Relaxed structures: R-3m Sr2NBr(0001) on Cmcm Ta3N5(001)

6 cells of Sr2NBr(0001) on 4 of Ta3N5(001), with [11-20] along [100]; the film is strained by +0.5% and −1.2% in the plane and +0.4% along its normal. The learned potential PET-MAD placed the film on the substrate, for up to three pairs of terminations. DFT then relaxed up to 6 Å on each side of the interface, with the rest of the substrate held and the rest of the film rigid, and the same atoms of each slab alone.

The interface (18 Br, 118 N, 36 Sr and 60 Ta atoms), relaxed in r2SCAN+rVV10:
232
Lattice="3.874 0 0 0 20.4808 0 0 0 61.44" pbc="T T F"
N 1.934 2.02 6.577
N 3.871 7.14 6.577
N 1.934 12.26 6.577
N 3.871 17.38 6.577
Ta 3.871 1.461 6.843
Ta 1.934 6.581 6.843
Ta 3.871 11.702 6.843
Ta 1.934 16.822 6.843
N 1.935 4.817 7.3
N 3.872 9.937 7.3
N 1.935 15.057 7.3
N 3.872 20.177 7.3
Ta 1.936 3.241 8.403
Ta 3.873 8.361 8.403
Ta 1.936 13.481 8.403
Ta 3.873 18.601 8.403
N 3.873 2.507 8.512
N 1.936 7.627 8.512
N 3.873 12.748 8.512
N 1.936 17.868 8.512
N 1.939 4.658 9.911
N 0.002 9.778 9.911
N 1.939 14.898 9.911
N 0.002 20.018 9.911
N 1.937 1.987 10.314
N 3.873 7.107 10.314
N 1.937 12.227 10.314
N 3.873 17.347 10.314
Ta 0.002 1.381 10.512
Ta 1.94 6.501 10.512
Ta 0.002 11.621 10.512
Ta 1.94 16.741 10.512
Ta 1.937 3.752 11.724
Ta 0 8.872 11.724
Ta 1.937 13.992 11.724
Ta 0 19.112 11.724
N 0 3.158 11.864
N 1.937 8.278 11.864
N 0 13.398 11.864
N 1.937 18.518 11.864
N 0 0.482 12.332
N 1.937 5.602 12.332
N 0 10.722 12.332
N 1.937 15.842 12.332
Ta 0 2.016 13.676
N 1.937 2.694 13.676
Ta 1.937 7.136 13.676
N 0 7.814 13.676
Ta 0 12.257 13.676
N 1.937 12.934 13.676
Ta 1.937 17.377 13.676
N 0 18.054 13.676
N 0 0.482 15.02
N 1.937 5.602 15.02
N 0 10.722 15.02
N 1.937 15.842 15.02
N 0 3.158 15.487
N 1.937 8.278 15.487
N 0 13.398 15.487
N 1.937 18.518 15.487
Ta 1.937 3.752 15.627
Ta 0 8.872 15.627
Ta 1.937 13.992 15.627
Ta 0 19.112 15.627
Ta 0 1.369 16.86
Ta 1.937 6.489 16.86
Ta 0 11.609 16.86
Ta 1.937 16.729 16.86
N 1.937 1.963 17
N 0 7.083 17
N 1.937 12.203 17
N 0 17.323 17
N 1.937 4.639 17.468
N 0 9.759 17.468
N 1.937 14.879 17.468
N 0 19.999 17.468
N 0 2.426 18.812
Ta 1.937 3.104 18.812
N 1.937 7.547 18.812
Ta 0 8.224 18.812
N 0 12.667 18.812
Ta 1.937 13.344 18.812
N 1.937 17.787 18.812
Ta 0 18.464 18.812
N 1.937 4.639 20.156
N 0 9.759 20.156
N 1.937 14.879 20.156
N 0 19.999 20.156
N 1.937 1.963 20.623
N 0 7.083 20.623
N 1.937 12.203 20.623
N 0 17.323 20.623
Ta 0 1.369 20.763
Ta 1.937 6.489 20.763
Ta 0 11.609 20.763
Ta 1.937 16.729 20.763
Ta 1.937 3.752 21.996
Ta 0 8.872 21.996
Ta 1.937 13.992 21.996
Ta 0 19.112 21.996
N 0 3.158 22.136
N 1.937 8.278 22.136
N 0 13.398 22.136
N 1.937 18.518 22.136
N 0 0.482 22.604
N 1.937 5.602 22.604
N 0 10.722 22.604
N 1.937 15.842 22.604
Ta 0 2.016 23.948
N 1.937 2.694 23.948
Ta 1.937 7.136 23.948
N 0 7.814 23.948
Ta 0 12.257 23.948
N 1.937 12.934 23.948
Ta 1.937 17.377 23.948
N 0 18.054 23.948
N 0 0.482 25.292
N 1.937 5.602 25.292
N 0 10.722 25.292
N 1.937 15.842 25.292
N 0 3.158 25.759
N 1.937 8.278 25.759
N 0 13.398 25.759
N 1.937 18.518 25.759
Ta 1.937 3.752 25.899
Ta 0 8.872 25.899
Ta 1.937 13.992 25.899
Ta 0 19.112 25.899
Ta 0 1.377 27.101
Ta 1.937 6.539 27.09
Ta 0 11.636 27.116
Ta 1.937 16.751 27.109
N 1.937 1.977 27.322
N 0 7.079 27.3
N 1.937 12.216 27.31
N 0 17.349 27.299
N 1.937 4.654 27.715
N 0 9.757 27.699
N 1.937 14.899 27.718
N 0 20.03 27.713
Ta 1.937 3.292 29.135
N 1.937 7.583 29.114
N 3.874 12.756 29.109
N 1.937 17.873 29.095
N 0 2.504 29.23
Ta 0 8.341 29.188
Ta 1.937 13.504 29.222
Ta 0 18.627 29.21
N 1.937 4.753 30.346
N 3.873 9.897 30.305
N 1.937 15.033 30.424
N 0 20.154 30.385
Ta 1.937 6.533 30.807
Ta 3.873 11.659 30.785
Ta 1.937 16.839 30.775
Ta 0 1.437 30.903
N 0 17.352 30.932
N 0 7.114 31.001
N 1.936 12.235 30.98
N 1.937 1.846 31.387
Br 1.938 18.591 33.257
Br 1.938 5.403 33.406
Br 0.001 10.756 33.434
Sr 1.939 2.966 35.285
Sr 0.002 19.896 35.28
Sr 0.001 6.365 35.483
Sr 0.003 13.04 35.475
Sr 1.94 16.573 35.459
Sr 1.939 9.748 35.566
N 1.939 0.628 36.636
N 0.002 4.017 36.707
N 1.94 14.254 36.696
N 0.002 17.649 36.791
N 1.939 7.491 36.857
N 0.002 10.898 36.949
Sr 0.002 1.75 37.971
Sr 1.939 5.145 38.079
Sr 0.002 15.4 38.082
Sr 1.939 18.862 38.059
Sr 0.002 8.587 38.188
Sr 1.939 11.999 38.189
Br 1.939 2.915 40.417
Br 0.002 6.328 40.417
Br 1.939 9.742 40.417
Br 0.002 13.155 40.417
Br 1.939 16.569 40.417
Br 0.002 19.982 40.417
Sr 1.94 0.64 42.735
Sr 0.002 4.054 42.735
Sr 1.94 7.467 42.735
Sr 0.002 10.881 42.735
Sr 1.94 14.294 42.735
Sr 0.002 17.707 42.735
N 0.004 1.775 44.071
N 1.94 5.188 44.071
N 0.004 8.602 44.071
N 1.94 12.015 44.071
N 0.004 15.429 44.071
N 1.94 18.842 44.071
Sr 1.94 2.911 45.407
Sr 0.004 6.324 45.407
Sr 1.94 9.738 45.407
Sr 0.004 13.151 45.407
Sr 1.94 16.565 45.407
Sr 0.004 19.978 45.407
Br 1.939 0.639 47.726
Br 0.002 4.053 47.726
Br 1.939 7.466 47.726
Br 0.002 10.88 47.726
Br 1.939 14.293 47.726
Br 0.002 17.707 47.726
Sr 1.937 5.192 50.033
Sr 1.937 12.019 50.033
Sr 1.937 18.846 50.033
Sr 0 1.812 50.057
Sr 0 8.639 50.057
Sr 0 15.466 50.057
N 3.872 6.357 51.331
N 3.872 13.184 51.331
N 3.872 20.011 51.331
N 1.933 2.905 51.392
N 1.933 9.732 51.392
N 1.933 16.559 51.392
Sr 1.938 0.596 52.674
Sr 1.938 7.423 52.674
Sr 1.938 14.249 52.674
Sr 0 4.129 52.758
Sr 0 10.956 52.758
Sr 0 17.783 52.758
Br 1.936 5.272 54.857
Br 1.936 12.099 54.857
Br 1.936 18.926 54.857

The strained slab of R-3m Sr2NBr(0001) alone (18 Br, 18 N and 36 Sr atoms), relaxed in r2SCAN+rVV10:
72
Lattice="3.874 0 0 0 20.4808 0 0 0 35.84" pbc="T T F"
Br 1.937 5.12 7.144
Br 1.938 11.945 7.144
Br 1.937 18.771 7.144
Sr 0 6.261 9.244
Sr 0.002 13.086 9.242
Sr 0.001 19.914 9.242
Sr 1.937 2.97 9.323
Sr 1.94 9.796 9.323
Sr 1.938 16.623 9.323
N 1.937 0.652 10.598
N 1.938 7.479 10.599
N 1.938 14.305 10.599
N 0 4.035 10.652
N 0.002 10.861 10.651
N 0.001 17.688 10.652
Sr 0.001 1.75 11.938
Sr 0.002 8.578 11.939
Sr 0.002 15.404 11.938
Sr 1.938 5.199 11.965
Sr 1.939 12.026 11.964
Sr 1.938 18.852 11.964
Br 1.94 2.925 14.265
Br 0.003 6.339 14.265
Br 1.94 9.752 14.265
Br 0.003 13.166 14.265
Br 1.94 16.579 14.265
Br 0.003 19.993 14.265
Sr 1.941 0.651 16.584
Sr 0.004 4.064 16.584
Sr 1.941 7.478 16.584
Sr 0.004 10.891 16.584
Sr 1.941 14.305 16.584
Sr 0.004 17.718 16.584
N 0.005 1.785 17.92
N 1.942 5.199 17.92
N 0.005 8.612 17.92
N 1.942 12.026 17.92
N 0.005 15.439 17.92
N 1.942 18.853 17.92
Sr 1.942 2.921 19.256
Sr 0.005 6.335 19.256
Sr 1.942 9.748 19.256
Sr 0.005 13.162 19.256
Sr 1.942 16.575 19.256
Sr 0.005 19.989 19.256
Br 1.94 0.65 21.575
Br 0.003 4.063 21.575
Br 1.94 7.477 21.575
Br 0.003 10.89 21.575
Br 1.94 14.304 21.575
Br 0.003 17.717 21.575
Sr 0.001 1.823 23.905
Sr 1.938 5.203 23.882
Sr 0.001 8.649 23.905
Sr 1.938 12.03 23.882
Sr 0.001 15.476 23.905
Sr 1.938 18.857 23.882
N 1.934 2.915 25.241
N 3.873 6.367 25.18
N 1.934 9.742 25.241
N 3.873 13.194 25.18
N 1.934 16.569 25.241
N 3.873 20.021 25.18
Sr 1.939 0.606 26.523
Sr 1.939 7.433 26.523
Sr 1.939 14.26 26.523
Sr 0.001 4.14 26.607
Sr 0.001 10.967 26.607
Sr 0.001 17.794 26.607
Br 1.937 5.283 28.706
Br 1.937 12.11 28.706
Br 1.937 18.936 28.706
